Relaxed crystal structures

MnCrO3 (Cc), relaxed in r2SCAN:
{"group": "Cc", "cell": {"a": 8.765, "b": 4.929, "c": 5.535, "beta": 124.56}, "sites": [["Mn", "4a", 0.283, 0.2495, 0.849], ["Cr", "4a", 0.975, 0.2518, 0.9382], ["O", "4a", 0.8795, 0.4528, 0.1332], ["O", "4a", 0.0316, 0.9084, 0.1565], ["O", "4a", 0.2235, 0.4097, 0.1591]]}

MnVO3 (P1), relaxed in HSE06:
{"group": "P1", "cell": {"a": 5.009, "b": 5.093, "c": 5.362, "alpha": 62.61, "beta": 64.08, "gamma": 62.02}, "sites": [["Mn", "1a", 0, 0, 0], ["Mn", "1a", 0.4959, 0.4822, 0.541], ["V", "1a", 0.2098, 0.2002, 0.3854], ["V", "1a", 0.702, 0.6858, 0.9035], ["O", "1a", 0.0708, 0.3993, 0.7159], ["O", "1a", 0.2942, 0.9248, 0.1865], ["O", "1a", 0.4663, 0.8214, 0.6763], ["O", "1a", 0.5782, 0.3263, 0.1797], ["O", "1a", 0.8395, 0.0608, 0.7012], ["O", "1a", 0.9185, 0.6063, 0.1746]]}

MnVO3 (P-1), relaxed in r2SCAN:
{"group": "P-1", "cell": {"a": 5.006, "b": 5.08, "c": 5.462, "alpha": 62.56, "beta": 63.96, "gamma": 61.13}, "sites": [["Mn", "2i", 0.143, 0.1351, 0.0797], ["V", "2i", 0.3518, 0.3422, 0.4509], ["O", "2i", 0.073, 0.4415, 0.2699], ["O", "2i", 0.2775, 0.9367, 0.733], ["O", "2i", 0.4679, 0.7205, 0.2622]]}

CoFeO3 (Pna21), relaxed in r2SCAN:
{"group": "Pna2_1", "cell": {"a": 4.966, "b": 8.675, "c": 9.255}, "sites": [["Co", "4a", 0.1946, 0.1638, 0.5807], ["Co", "4a", 0.1768, 0.1433, 0.0146], ["Fe", "4a", 0.6728, 0.0501, 0.8025], ["Fe", "4a", 0.8168, 0.1534, 0.3152], ["O", "4a", 1.0144, 0.3127, 0.4573], ["O", "4a", 0.5438, 0.487, 0.4501], ["O", "4a", 0.6624, 0.9901, 0.2107], ["O", "4a", 0.1739, 0.157, 0.2158], ["O", "4a", 0.8689, 0.1791, 0.6835], ["O", "4a", 0.5185, 0.1729, 0.9504]]}

ScVO3 (Cc), relaxed in r2SCAN:
{"group": "Cc", "cell": {"a": 8.986, "b": 5.175, "c": 5.567, "beta": 123.56}, "sites": [["Sc", "4a", 0.286, 0.246, 0.858], ["V", "4a", 0.9946, 0.2507, 0.9809], ["O", "4a", 0.9065, 0.4539, 0.1923], ["O", "4a", 0.0394, 0.9211, 0.1854], ["O", "4a", 0.2396, 0.3818, 0.1907]]}
